Relaxed surfaces of LiEr3Ir2 (P-3m1)

Miller indices refer to the conventional cell with roughly a = 4.8 Å, c = 12.0 Å. A slab's termination, or an adsorbate's site, needn't be the most stable one. Unless it was free, the lattice is the bulk crystal's, which may come from another functional.

A (0001) slab with CO added as an adsorbate (1 C, 24 Er, 16 Ir, 8 Li and 1 O atoms), relaxed in r2SCAN with the first 26 atoms held:
50
Lattice="4.7846 8.2872 0 -4.7846 8.2872 0 0 0 27.2262" pbc="T T F"
Li 0 5.618 6.354
Li 0 13.905 6.354
Er 0 0.152 7.484
Er 0 8.439 7.484
Er -2.392 12.3 7.544
Er 2.392 12.3 7.544
Ir -2.392 6.885 8.327
Ir 2.392 6.885 8.327
Ir 0 2.778 8.465
Ir 0 11.066 8.465
Er 0 5.557 9.351
Er -2.392 9.634 9.396
Er 2.392 9.634 9.396
Er 0 13.844 9.351
Ir 0 0 10.316
Ir -2.392 4.144 10.316
Ir 2.392 4.144 10.316
Ir 0 8.287 10.316
Er 0 2.762 11.245
Er -2.392 6.906 11.245
Er 2.392 6.906 11.245
Er 0 11.05 11.245
Ir 0 5.525 12.368
Ir -2.392 9.668 12.368
Ir 2.392 9.668 12.368
Ir 0 13.812 12.368
Er 0 0.011 13.225
Er 0 8.307 13.236
Er -2.394 12.416 13.21
Er 2.394 12.416 13.21
Li -2.475 6.932 14.297
Li 2.475 6.932 14.297
Li 0 11.032 14.262
Li 0 2.745 14.353
Er 0 5.604 15.15
Er 0 13.756 15.279
Er -2.392 9.657 15.37
Er 2.392 9.657 15.37
Ir -2.38 4.156 16.135
Ir 2.38 4.156 16.135
Ir 0 8.279 16.221
Ir 0 16.538 16.335
Er -2.326 6.708 17.272
Er 2.326 6.708 17.272
Er 0 11.114 17.307
Er 0 3.319 17.393
C 0 0.697 18.011
Li -2.766 9.686 18.571
Li 2.766 9.686 18.571
O 0 1.611 18.956

A (0001) slab with CO added as an adsorbate (1 C, 24 Er, 16 Ir, 8 Li and 1 O atoms), relaxed in r2SCAN with the first 26 atoms held:
50
Lattice="4.7846 8.2872 0 -4.7846 8.2872 0 0 0 27.2262" pbc="T T F"
Li 0 5.618 6.354
Li 0 13.905 6.354
Er 0 0.152 7.484
Er 0 8.439 7.484
Er -2.392 12.3 7.544
Er 2.392 12.3 7.544
Ir -2.392 6.885 8.327
Ir 2.392 6.885 8.327
Ir 0 2.778 8.465
Ir 0 11.066 8.465
Er 0 5.557 9.351
Er -2.392 9.634 9.396
Er 2.392 9.634 9.396
Er 0 13.844 9.351
Ir 0 0 10.316
Ir -2.392 4.144 10.316
Ir 2.392 4.144 10.316
Ir 0 8.287 10.316
Er 0 2.762 11.245
Er -2.392 6.906 11.245
Er 2.392 6.906 11.245
Er 0 11.05 11.245
Ir 0 5.525 12.368
Ir -2.392 9.668 12.368
Ir 2.392 9.668 12.368
Ir 0 13.812 12.368
Er -4.779 8.286 13.202
Er -0.004 8.302 13.236
Er -2.383 12.426 13.213
Er 2.383 12.426 13.219
Li -0.006 2.751 14.254
Li -2.438 6.919 14.278
Li 2.444 6.963 14.308
Li -0.029 11.057 14.27
Er 0.046 5.551 15.207
Er -0.007 13.835 15.331
Er -2.432 9.638 15.351
Er 2.356 9.697 15.385
Ir 2.355 4.156 16.113
Ir 2.354 12.43 16.138
Ir -0.002 8.302 16.16
Ir -4.73 8.26 16.299
Er -2.233 6.723 17.226
Er -0.108 3.021 17.311
Er -0.2 11.125 17.28
Er 2.321 6.886 17.438
C 4.043 9.011 17.962
Li -3.415 9.203 18.65
O 3.226 8.289 18.814
Li 2.318 9.866 18.837

A (0001) slab with CO added as an adsorbate (1 C, 24 Er, 16 Ir, 8 Li and 1 O atoms), relaxed in r2SCAN with the first 26 atoms held:
50
Lattice="4.7846 8.2872 0 -4.7846 8.2872 0 0 0 27.2262" pbc="T T F"
Li -2.392 9.537 6.271
Li 2.392 9.537 6.271
Er -2.392 6.706 7.448
Er 2.392 6.706 7.448
Er 0 2.95 7.479
Er 0 11.237 7.479
Ir 0 -0.001 8.463
Ir 0 8.286 8.463
Ir -2.392 12.423 8.613
Ir 2.392 12.423 8.613
Er -2.392 9.629 9.36
Er 2.392 9.629 9.36
Er 0 5.565 9.48
Er 0 13.853 9.48
Li 0 2.762 10.484
Li -2.392 6.906 10.484
Li 2.392 6.906 10.484
Li 0 11.05 10.484
Er 0 0 11.514
Er -2.392 4.144 11.514
Er 2.392 4.144 11.514
Er 0 8.287 11.514
Ir 0 5.525 12.358
Ir -2.392 9.668 12.358
Ir 2.392 9.668 12.358
Ir 0 13.812 12.358
Er 0.01 2.769 13.469
Er -2.395 6.897 13.478
Er 2.401 6.905 13.508
Er 0.002 11.058 13.451
Ir -0.008 8.286 14.448
Ir -2.376 12.437 14.422
Ir 2.381 12.439 14.442
Ir -4.761 8.29 14.458
Er 2.433 9.665 15.317
Er 0.007 5.534 15.367
Er -2.401 9.656 15.355
Er -0.003 13.847 15.414
Ir -0.014 11.072 16.231
Ir -0.011 2.791 16.3
Ir 2.408 6.885 16.392
Ir -2.232 6.994 16.446
Er 0.114 8.491 17.241
Er -2.428 12.31 17.189
Er 2.277 12.282 17.274
Er -0.052 0.128 17.394
C -3.183 6.252 17.979
Li -0.152 5.639 18.321
O -3.914 7.006 18.827
Li -0.224 13.844 18.752

A (0001) slab (24 Er, 16 Ir and 8 Li atoms), relaxed in r2SCAN with the first 26 atoms held:
48
Lattice="4.7846 8.2872 0 -4.7846 8.2872 0 0 0 27.2262" pbc="T T F"
Li 0 5.618 6.354
Li 0 13.905 6.354
Er 0 0.152 7.484
Er 0 8.439 7.484
Er -2.392 12.3 7.544
Er 2.392 12.3 7.544
Ir -2.392 6.885 8.327
Ir 2.392 6.885 8.327
Ir 0 2.778 8.465
Ir 0 11.066 8.465
Er 0 5.557 9.351
Er -2.392 9.634 9.396
Er 2.392 9.634 9.396
Er 0 13.844 9.351
Ir 0 0 10.316
Ir -2.392 4.144 10.316
Ir 2.392 4.144 10.316
Ir 0 8.287 10.316
Er 0 2.762 11.245
Er -2.392 6.906 11.245
Er 2.392 6.906 11.245
Er 0 11.05 11.245
Ir 0 5.525 12.368
Ir -2.392 9.668 12.368
Ir 2.392 9.668 12.368
Ir 0 13.812 12.368
Er 0.002 8.309 13.227
Er 4.776 8.294 13.239
Er -2.377 12.422 13.195
Er 2.377 12.419 13.221
Li -0.004 2.755 14.245
Li -2.389 6.902 14.254
Li 2.405 6.918 14.252
Li -0.032 11.068 14.266
Er 0.004 5.532 15.202
Er -2.421 9.623 15.349
Er 0.027 13.853 15.342
Er 2.375 9.684 15.378
Ir 2.391 4.149 16.07
Ir -2.384 4.137 16.169
Ir 0.012 8.289 16.172
Ir 4.761 8.301 16.277
Er 0.075 2.949 17.271
Er -2.204 6.791 17.282
Er 2.299 6.763 17.279
Er -0.168 11.145 17.293
Li 2.331 9.724 18.406
Li -4.671 8.271 18.808

A (01-11) slab with CO added as an adsorbate (1 C, 36 Er, 24 Ir, 12 Li and 1 O atoms), relaxed in r2SCAN with the first 37 atoms held:
74
Lattice="9.5692 0 0 -2.3923 12.6444 0 0 0 27.0244" pbc="T T F"
Li 2.395 4.612 6.584
Li 7.173 4.592 6.594
Ir 7.173 12.334 6.829
Er -0.026 7.07 6.859
Er 4.808 7.061 6.858
Er 2.396 9.515 7.395
Er 7.173 9.653 7.357
Er -0.015 12.045 7.929
Er 4.798 12.047 7.937
Ir 4.782 4.64 8.095
Ir 0.002 4.661 8.086
Ir 2.394 6.968 8.326
Ir 7.173 6.997 8.342
Er -0.001 1.889 8.466
Er 4.787 1.951 8.576
Ir 0.019 9.303 8.882
Ir 4.765 9.305 8.888
Er 2.389 4.206 9.421
Er 7.181 4.22 9.427
Li 7.179 11.722 9.444
Li 2.391 11.655 9.535
Er -0.001 6.567 10.068
Er 4.785 6.567 10.071
Ir 2.415 1.3 10.239
Ir 7.154 1.308 10.253
Er 2.393 8.783 10.646
Er 7.176 8.803 10.629
Li -0.005 3.713 10.949
Li 4.79 3.743 10.98
Er -0.004 11.103 11.216
Er 4.788 11.113 11.227
Ir 2.394 5.964 11.734
Ir 7.176 5.971 11.73
Er 0.002 0.882 11.813
Er 4.782 0.885 11.835
Ir -0.012 8.357 12.262
Ir 4.796 8.361 12.262
Er 2.396 3.183 12.703
Er 7.176 3.196 12.675
Ir 2.392 10.76 12.787
Ir 7.179 10.764 12.794
Er -0.007 5.605 13.313
Er 4.797 5.625 13.294
Li 2.385 0.383 13.595
Li 7.183 0.387 13.566
Er 2.387 7.941 13.881
Er 7.184 7.936 13.889
Ir 0.001 2.749 14.221
Ir 4.819 2.75 14.199
Er -0.003 10.182 14.434
Er 4.793 10.178 14.432
Li 2.375 5.002 14.978
Li 7.212 4.995 15.098
Er 2.394 12.522 15.113
Er 7.185 12.545 15.114
Ir -0.004 7.496 15.596
Ir 4.771 7.469 15.601
Er 7.159 2.211 16.032
Ir 2.392 9.756 16.143
Er 2.418 2.252 16.185
Ir 7.171 9.762 16.171
Ir 0.002 12.055 16.445
Ir 4.792 12.06 16.436
Er 4.752 4.704 16.568
Er 0.061 4.616 16.685
Er 2.397 7.003 17.098
Er 7.186 7.063 17.131
C 2.479 4.574 17.155
Er 0.012 9.611 17.619
Er 4.765 9.617 17.622
O 1.614 3.551 17.71
Ir 7.149 4.39 17.688
Li 7.169 12.049 17.933
Li 2.397 12.089 17.926

A (01-11) slab with CO added as an adsorbate (1 C, 36 Er, 24 Ir, 12 Li and 1 O atoms), relaxed in r2SCAN with the first 37 atoms held:
74
Lattice="9.5692 0 0 -2.3923 12.6444 0 0 0 27.0244" pbc="T T F"
Li 2.395 4.612 6.584
Li 7.173 4.592 6.594
Ir 7.173 12.334 6.829
Er -0.026 7.07 6.859
Er 4.808 7.061 6.858
Er 2.396 9.515 7.395
Er 7.173 9.653 7.357
Er -0.015 12.045 7.929
Er 4.798 12.047 7.937
Ir 4.782 4.64 8.095
Ir 0.002 4.661 8.086
Ir 2.394 6.968 8.326
Ir 7.173 6.997 8.342
Er -0.001 1.889 8.466
Er 4.787 1.951 8.576
Ir 0.019 9.303 8.882
Ir 4.765 9.305 8.888
Er 2.389 4.206 9.421
Er 7.181 4.22 9.427
Li 7.179 11.722 9.444
Li 2.391 11.655 9.535
Er -0.001 6.567 10.068
Er 4.785 6.567 10.071
Ir 2.415 1.3 10.239
Ir 7.154 1.308 10.253
Er 2.393 8.783 10.646
Er 7.176 8.803 10.629
Li -0.005 3.713 10.949
Li 4.79 3.743 10.98
Er -0.004 11.103 11.216
Er 4.788 11.113 11.227
Ir 2.394 5.964 11.734
Ir 7.176 5.971 11.73
Er 0.002 0.882 11.813
Er 4.782 0.885 11.835
Ir -0.012 8.357 12.262
Ir 4.796 8.361 12.262
Er 2.393 3.198 12.672
Er 7.175 3.202 12.68
Ir 2.388 10.768 12.785
Ir 7.177 10.754 12.786
Er -0.015 5.604 13.331
Er 4.798 5.609 13.341
Li 2.38 0.339 13.517
Li 7.184 0.4 13.559
Er 2.393 7.936 13.901
Er 7.174 7.93 13.883
Ir -0.025 2.74 14.18
Ir 4.805 2.768 14.201
Er 0.003 10.162 14.43
Er 4.776 10.178 14.429
Li 2.388 5.042 15.042
Er 7.164 12.51 15.078
Er 2.398 12.573 15.078
Li 7.173 4.972 15.162
Ir 0.011 7.477 15.633
Ir 4.769 7.486 15.628
Er 2.366 2.163 15.988
Er 7.191 2.245 16.062
Ir 7.17 9.755 16.141
Ir 2.386 9.911 16.16
Ir -0.001 12.043 16.42
Ir 4.781 12.115 16.414
Er 0.138 4.707 16.774
Er 4.635 4.678 16.763
C 2.383 3.996 17.121
Er 7.159 7.06 17.14
Er 2.4 7.353 17.184
O 2.391 5.274 17.649
Er -0.065 9.68 17.642
Er 4.834 9.724 17.635
Ir 7.172 4.404 17.713
Li 2.381 12.169 17.915
Li 7.177 12.256 17.914

A (0001) slab with O added as an adsorbate (24 Er, 16 Ir, 8 Li and 1 O atoms), relaxed in r2SCAN with the first 26 atoms held:
49
Lattice="4.7846 8.2872 0 -4.7846 8.2872 0 0 0 27.2262" pbc="T T F"
Li 0 5.618 6.354
Li 0 13.905 6.354
Er 0 0.152 7.484
Er 0 8.439 7.484
Er -2.392 12.3 7.544
Er 2.392 12.3 7.544
Ir -2.392 6.885 8.327
Ir 2.392 6.885 8.327
Ir 0 2.778 8.465
Ir 0 11.066 8.465
Er 0 5.557 9.351
Er -2.392 9.634 9.396
Er 2.392 9.634 9.396
Er 0 13.844 9.351
Ir 0 0 10.316
Ir -2.392 4.144 10.316
Ir 2.392 4.144 10.316
Ir 0 8.287 10.316
Er 0 2.762 11.245
Er -2.392 6.906 11.245
Er 2.392 6.906 11.245
Er 0 11.05 11.245
Ir 0 5.525 12.368
Ir -2.392 9.668 12.368
Ir 2.392 9.668 12.368
Ir 0 13.812 12.368
Er 0.008 0.017 13.245
Er -0.008 8.304 13.245
Er -2.392 12.409 13.217
Er 2.392 12.419 13.206
Li 2.392 6.892 14.248
Li -0.018 2.759 14.26
Li -2.392 6.816 14.307
Li 0.018 11.046 14.259
Er 0.011 5.555 15.242
Er -0.01 13.843 15.241
Er 2.392 9.561 15.445
Er -2.392 9.676 15.383
Ir -2.392 4.372 16.034
Ir 0.002 8.25 16.237
Ir -2.392 12.371 16.158
Ir -0.002 16.537 16.236
Er -0.188 2.873 17.296
Er 2.394 6.564 17.298
Er -2.392 6.843 17.25
Er 0.186 11.164 17.295
O 2.392 10.809 17.436
Li 2.385 9.313 18.465
Li -2.39 9.767 18.472

A (0001) slab with O added as an adsorbate (24 Er, 16 Ir, 8 Li and 1 O atoms), relaxed in r2SCAN with the first 26 atoms held:
49
Lattice="4.7846 8.2872 0 -4.7846 8.2872 0 0 0 27.2262" pbc="T T F"
Li -2.392 9.537 6.271
Li 2.392 9.537 6.271
Er -2.392 6.706 7.448
Er 2.392 6.706 7.448
Er 0 2.95 7.479
Er 0 11.237 7.479
Ir 0 -0.001 8.463
Ir 0 8.286 8.463
Ir -2.392 12.423 8.613
Ir 2.392 12.423 8.613
Er -2.392 9.629 9.36
Er 2.392 9.629 9.36
Er 0 5.565 9.48
Er 0 13.853 9.48
Li 0 2.762 10.484
Li -2.392 6.906 10.484
Li 2.392 6.906 10.484
Li 0 11.05 10.484
Er 0 0 11.514
Er -2.392 4.144 11.514
Er 2.392 4.144 11.514
Er 0 8.287 11.514
Ir 0 5.525 12.358
Ir -2.392 9.668 12.358
Ir 2.392 9.668 12.358
Ir 0 13.812 12.358
Er 0 2.77 13.445
Er -2.396 6.886 13.509
Er 2.396 6.886 13.509
Er 0 11.058 13.471
Ir 0 0 14.438
Ir -2.383 4.134 14.445
Ir 2.383 4.134 14.445
Ir 0 8.284 14.448
Er -2.371 9.624 15.336
Er 2.371 9.624 15.336
Er 0 5.557 15.428
Er 0 13.806 15.4
Ir 0 2.474 16.173
Ir 0 11.099 16.306
Ir -2.376 6.9 16.399
Ir 2.376 6.9 16.399
Er -2.252 4.047 17.209
Er 2.252 4.047 17.209
Er 0 0.008 17.264
Er 0 8.51 17.267
O 0 4.258 17.409
Li 0 5.776 18.377
Li 0 13.655 18.412

A (01-11) slab with O added as an adsorbate (36 Er, 24 Ir, 12 Li and 1 O atoms), relaxed in r2SCAN with the first 37 atoms held:
73
Lattice="9.5692 0 0 -2.3923 12.6444 0 0 0 27.0244" pbc="T T F"
Li 2.395 4.612 6.584
Li 7.173 4.592 6.594
Ir 7.173 12.334 6.829
Er -0.026 7.07 6.859
Er 4.808 7.061 6.858
Er 2.396 9.515 7.395
Er 7.173 9.653 7.357
Er -0.015 12.045 7.929
Er 4.798 12.047 7.937
Ir 4.782 4.64 8.095
Ir 0.002 4.661 8.086
Ir 2.394 6.968 8.326
Ir 7.173 6.997 8.342
Er -0.001 1.889 8.466
Er 4.787 1.951 8.576
Ir 0.019 9.303 8.882
Ir 4.765 9.305 8.888
Er 2.389 4.206 9.421
Er 7.181 4.22 9.427
Li 7.179 11.722 9.444
Li 2.391 11.655 9.535
Er -0.001 6.567 10.068
Er 4.785 6.567 10.071
Ir 2.415 1.3 10.239
Ir 7.154 1.308 10.253
Er 2.393 8.783 10.646
Er 7.176 8.803 10.629
Li -0.005 3.713 10.949
Li 4.79 3.743 10.98
Er -0.004 11.103 11.216
Er 4.788 11.113 11.227
Ir 2.394 5.964 11.734
Ir 7.176 5.971 11.73
Er 0.002 0.882 11.813
Er 4.782 0.885 11.835
Ir -0.012 8.357 12.262
Ir 4.796 8.361 12.262
Er 2.396 3.191 12.67
Er 7.172 3.188 12.701
Ir 2.39 10.765 12.79
Ir 7.175 10.759 12.799
Er -0.012 5.603 13.292
Er 4.796 5.615 13.304
Li 2.384 0.378 13.585
Li 7.18 0.371 13.588
Er 2.388 7.936 13.868
Er 7.179 7.924 13.896
Ir 0.028 2.773 14.26
Ir 4.755 2.783 14.275
Er -0.002 10.178 14.449
Er 4.783 10.159 14.454
Li 2.394 5.033 14.942
Li 7.17 4.978 15.093
Er 2.385 12.529 15.126
Er 7.179 12.522 15.127
Ir 0.024 7.411 15.614
Ir 4.754 7.407 15.627
Er 2.391 2.275 15.98
Er 7.171 2.196 16.068
Ir 2.386 9.696 16.167
Ir 7.17 9.72 16.18
Ir -0.001 12.12 16.432
Ir 4.78 12.039 16.456
Er 0.065 4.653 16.563
Er 4.71 4.662 16.578
O 2.384 4.6 16.849
Er 2.378 7.013 17.069
Er 7.183 7.028 17.149
Er 0.009 9.623 17.628
Er 4.762 9.587 17.648
Ir 7.177 4.374 17.687
Li 7.164 12.037 17.941
Li 2.392 12.077 17.937

A (0001) slab with O2H added as an adsorbate (24 Er, 1 H, 16 Ir, 8 Li and 2 O atoms), relaxed in r2SCAN with the first 26 atoms held:
51
Lattice="4.7846 8.2872 0 -4.7846 8.2872 0 0 0 27.2262" pbc="T T F"
Li -2.392 9.537 6.271
Li 2.392 9.537 6.271
Er -2.392 6.706 7.448
Er 2.392 6.706 7.448
Er 0 2.95 7.479
Er 0 11.237 7.479
Ir 0 -0.001 8.463
Ir 0 8.286 8.463
Ir -2.392 12.423 8.613
Ir 2.392 12.423 8.613
Er -2.392 9.629 9.36
Er 2.392 9.629 9.36
Er 0 5.565 9.48
Er 0 13.853 9.48
Li 0 2.762 10.484
Li -2.392 6.906 10.484
Li 2.392 6.906 10.484
Li 0 11.05 10.484
Er 0 0 11.514
Er -2.392 4.144 11.514
Er 2.392 4.144 11.514
Er 0 8.287 11.514
Ir 0 5.525 12.358
Ir -2.392 9.668 12.358
Ir 2.392 9.668 12.358
Ir 0 13.812 12.358
Er 0.009 2.772 13.454
Er -2.393 6.891 13.511
Er 2.396 6.893 13.484
Er -0.005 11.062 13.472
Ir -2.387 4.143 14.426
Ir 0.002 8.292 14.441
Ir 4.782 8.281 14.443
Ir -2.39 12.429 14.413
Er -2.389 9.649 15.34
Er 2.393 9.651 15.328
Er 0.029 5.546 15.416
Er -0.016 13.818 15.421
Ir 0.003 2.748 16.231
Ir 2.399 6.949 16.345
Ir 0.012 11.069 16.292
Ir -2.385 6.894 16.371
Er 0.003 0.094 17.246
Er 0.005 8.404 17.239
Er 2.44 12.324 17.174
Er -2.44 12.252 17.354
H 2.62 6.232 18.421
Li -0.074 13.514 18.637
Li 0.214 5.475 18.743
O 2.911 5.536 19.164
O 1.728 4.623 19.366

A (01-11) slab with O2H added as an adsorbate (36 Er, 1 H, 24 Ir, 12 Li and 2 O atoms), relaxed in r2SCAN with the first 37 atoms held:
75
Lattice="9.5692 0 0 -2.3923 12.6444 0 0 0 27.0244" pbc="T T F"
Li 2.395 4.612 6.584
Li 7.173 4.592 6.594
Ir 7.173 12.334 6.829
Er -0.026 7.07 6.859
Er 4.808 7.061 6.858
Er 2.396 9.515 7.395
Er 7.173 9.653 7.357
Er -0.015 12.045 7.929
Er 4.798 12.047 7.937
Ir 4.782 4.64 8.095
Ir 0.002 4.661 8.086
Ir 2.394 6.968 8.326
Ir 7.173 6.997 8.342
Er -0.001 1.889 8.466
Er 4.787 1.951 8.576
Ir 0.019 9.303 8.882
Ir 4.765 9.305 8.888
Er 2.389 4.206 9.421
Er 7.181 4.22 9.427
Li 7.179 11.722 9.444
Li 2.391 11.655 9.535
Er -0.001 6.567 10.068
Er 4.785 6.567 10.071
Ir 2.415 1.3 10.239
Ir 7.154 1.308 10.253
Er 2.393 8.783 10.646
Er 7.176 8.803 10.629
Li -0.005 3.713 10.949
Li 4.79 3.743 10.98
Er -0.004 11.103 11.216
Er 4.788 11.113 11.227
Ir 2.394 5.964 11.734
Ir 7.176 5.971 11.73
Er 0.002 0.882 11.813
Er 4.782 0.885 11.835
Ir -0.012 8.357 12.262
Ir 4.796 8.361 12.262
Er 2.423 3.192 12.689
Er 7.148 3.212 12.745
Ir 2.393 10.761 12.79
Ir 7.177 10.756 12.8
Er -0.003 5.529 13.22
Er 4.784 5.623 13.31
Li 2.382 0.303 13.578
Li 7.192 0.365 13.575
Er 2.381 7.936 13.895
Er 7.157 7.918 13.942
Ir 0.022 2.709 14.222
Ir 4.778 2.799 14.299
Er 0.016 10.111 14.527
Er 4.788 10.143 14.456
Li 2.406 5.214 15.046
Er 2.418 12.503 15.089
Er 7.161 12.549 15.086
Li 7.181 5.226 15.204
Ir -0.001 7.188 15.33
Ir 4.674 7.403 15.529
Er 2.501 2.197 15.928
Er 7.07 2.206 16.086
Ir 7.286 9.792 16.178
Ir 2.397 9.828 16.257
Ir 4.796 12.006 16.441
Ir 0.011 12.222 16.36
Er -0.024 4.506 16.467
Er 4.829 4.915 16.699
Er 1.825 7.337 17.32
Er 7.752 7.256 17.639
Er 4.976 9.288 17.641
Ir 7.232 4.422 17.701
Er 0.033 9.956 17.884
Li 2.585 12.13 17.944
Li 7.071 12.211 17.911
O 0.084 7.931 18.491
O 6.142 8.047 19.052
H 5.827 7.457 19.744

A (01-11) slab with O2H added as an adsorbate (36 Er, 1 H, 24 Ir, 12 Li and 2 O atoms), relaxed in r2SCAN with the first 37 atoms held:
75
Lattice="9.5692 0 0 -2.3923 12.6444 0 0 0 27.0244" pbc="T T F"
Li 2.395 4.612 6.584
Li 7.173 4.592 6.594
Ir 7.173 12.334 6.829
Er -0.026 7.07 6.859
Er 4.808 7.061 6.858
Er 2.396 9.515 7.395
Er 7.173 9.653 7.357
Er -0.015 12.045 7.929
Er 4.798 12.047 7.937
Ir 4.782 4.64 8.095
Ir 0.002 4.661 8.086
Ir 2.394 6.968 8.326
Ir 7.173 6.997 8.342
Er -0.001 1.889 8.466
Er 4.787 1.951 8.576
Ir 0.019 9.303 8.882
Ir 4.765 9.305 8.888
Er 2.389 4.206 9.421
Er 7.181 4.22 9.427
Li 7.179 11.722 9.444
Li 2.391 11.655 9.535
Er -0.001 6.567 10.068
Er 4.785 6.567 10.071
Ir 2.415 1.3 10.239
Ir 7.154 1.308 10.253
Er 2.393 8.783 10.646
Er 7.176 8.803 10.629
Li -0.005 3.713 10.949
Li 4.79 3.743 10.98
Er -0.004 11.103 11.216
Er 4.788 11.113 11.227
Ir 2.394 5.964 11.734
Ir 7.176 5.971 11.73
Er 0.002 0.882 11.813
Er 4.782 0.885 11.835
Ir -0.012 8.357 12.262
Ir 4.796 8.361 12.262
Er 2.388 3.196 12.685
Er 7.18 3.19 12.69
Ir 2.387 10.762 12.777
Ir 7.171 10.761 12.799
Er -0.004 5.614 13.297
Er 4.788 5.603 13.285
Li 2.366 0.335 13.566
Li 7.211 0.314 13.648
Er 2.389 7.937 13.885
Er 7.171 7.943 13.88
Ir 0.032 2.786 14.269
Ir 4.754 2.782 14.263
Er -0.018 10.172 14.421
Er 4.774 10.153 14.511
Li 7.179 5.029 15.05
Li 2.406 5.104 15.006
Er 2.419 12.544 15.107
Er 7.159 12.484 15.18
Ir 4.762 7.336 15.553
Ir 0.004 7.432 15.63
Er 2.376 2.147 15.931
Er 7.199 2.218 15.974
Ir 2.32 9.76 16.111
Ir 7.136 9.72 16.183
Ir 0.042 12.098 16.398
Ir 4.76 12.138 16.391
Er -0.014 4.717 16.593
Er 4.802 4.661 16.556
Er 7.15 7.083 17.123
Er 2.476 7.254 17.242
Er -0.074 9.674 17.607
Ir 7.177 4.41 17.68
Er 4.634 9.568 17.891
Li 2.964 12.133 18.232
Li 6.463 11.97 18.307
O 4.683 11.507 18.56
O 3.47 8.026 19.067
H 3.734 7.532 19.847

A (01-11) slab with O2H added as an adsorbate (36 Er, 1 H, 24 Ir, 12 Li and 2 O atoms), relaxed in r2SCAN with the first 37 atoms held:
75
Lattice="9.5692 0 0 -2.3923 12.6444 0 0 0 27.0244" pbc="T T F"
Li 2.395 4.612 6.584
Li 7.173 4.592 6.594
Ir 7.173 12.334 6.829
Er -0.026 7.07 6.859
Er 4.808 7.061 6.858
Er 2.396 9.515 7.395
Er 7.173 9.653 7.357
Er -0.015 12.045 7.929
Er 4.798 12.047 7.937
Ir 4.782 4.64 8.095
Ir 0.002 4.661 8.086
Ir 2.394 6.968 8.326
Ir 7.173 6.997 8.342
Er -0.001 1.889 8.466
Er 4.787 1.951 8.576
Ir 0.019 9.303 8.882
Ir 4.765 9.305 8.888
Er 2.389 4.206 9.421
Er 7.181 4.22 9.427
Li 7.179 11.722 9.444
Li 2.391 11.655 9.535
Er -0.001 6.567 10.068
Er 4.785 6.567 10.071
Ir 2.415 1.3 10.239
Ir 7.154 1.308 10.253
Er 2.393 8.783 10.646
Er 7.176 8.803 10.629
Li -0.005 3.713 10.949
Li 4.79 3.743 10.98
Er -0.004 11.103 11.216
Er 4.788 11.113 11.227
Ir 2.394 5.964 11.734
Ir 7.176 5.971 11.73
Er 0.002 0.882 11.813
Er 4.782 0.885 11.835
Ir -0.012 8.357 12.262
Ir 4.796 8.361 12.262
Er 2.402 3.201 12.696
Er 7.167 3.205 12.72
Ir 7.18 10.745 12.789
Ir 2.381 10.798 12.804
Er 0.001 5.605 13.298
Er 4.784 5.614 13.316
Li 2.444 0.317 13.574
Li 7.098 0.378 13.6
Er 7.177 7.915 13.86
Er 2.394 7.962 13.871
Ir 0.017 2.815 14.278
Ir 4.759 2.793 14.316
Er 4.75 10.183 14.433
Er 0.037 10.158 14.479
Li 2.395 5.121 15.02
Er 7.148 12.554 15.018
Li 7.183 5.033 15.104
Er 2.385 12.545 15.275
Ir 0.019 7.427 15.611
Ir 4.777 7.448 15.63
Ir 7.164 9.822 15.845
Er 2.352 2.182 15.941
Er 7.196 2.237 16.064
Ir 2.43 9.814 16.175
Ir -0.111 12.137 16.384
Ir 4.829 12.108 16.431
Er -0.004 4.737 16.62
Er 4.797 4.726 16.627
Er 2.383 7.349 17.142
Er 7.202 7.125 17.202
Ir 7.188 4.404 17.719
Er 5.09 9.69 17.683
Li 9.495 0.037 17.886
Er -0.296 9.765 17.868
O 7.173 9.067 18.202
Li 2.048 11.532 18.375
O 0.829 10.588 19.485
H 0.703 10.734 20.423

A (0001) slab with CH3 added as an adsorbate (1 C, 24 Er, 3 H, 16 Ir and 8 Li atoms), relaxed in r2SCAN with the first 26 atoms held:
52
Lattice="4.7846 8.2872 0 -4.7846 8.2872 0 0 0 27.2262" pbc="T T F"
Li 0 5.618 6.354
Li 0 13.905 6.354
Er 0 0.152 7.484
Er 0 8.439 7.484
Er -2.392 12.3 7.544
Er 2.392 12.3 7.544
Ir -2.392 6.885 8.327
Ir 2.392 6.885 8.327
Ir 0 2.778 8.465
Ir 0 11.066 8.465
Er 0 5.557 9.351
Er -2.392 9.634 9.396
Er 2.392 9.634 9.396
Er 0 13.844 9.351
Ir 0 0 10.316
Ir -2.392 4.144 10.316
Ir 2.392 4.144 10.316
Ir 0 8.287 10.316
Er 0 2.762 11.245
Er -2.392 6.906 11.245
Er 2.392 6.906 11.245
Er 0 11.05 11.245
Ir 0 5.525 12.368
Ir -2.392 9.668 12.368
Ir 2.392 9.668 12.368
Ir 0 13.812 12.368
Er 0.005 0.009 13.23
Er -0.004 8.309 13.235
Er -2.387 12.417 13.224
Er 2.384 12.421 13.203
Li -2.425 6.929 14.249
Li 2.405 6.914 14.247
Li 0.004 2.772 14.265
Li 0.019 11.036 14.265
Er -0.009 5.57 15.229
Er -0.02 13.813 15.302
Er 2.434 9.634 15.367
Er -2.412 9.679 15.405
Ir 2.373 12.455 16.078
Ir 2.376 4.135 16.174
Ir -0.004 8.299 16.162
Ir 0.009 16.537 16.242
Er -2.379 6.81 17.271
Er 2.317 6.795 17.266
Er 0.116 11.101 17.278
Er -0.072 3.041 17.364
Li -2.621 9.987 18.547
Li -0.151 0.426 18.776
C 0.392 2.314 19.765
H 0.1 3.375 19.88
H -0.388 1.805 20.359
H 1.277 2.257 20.421
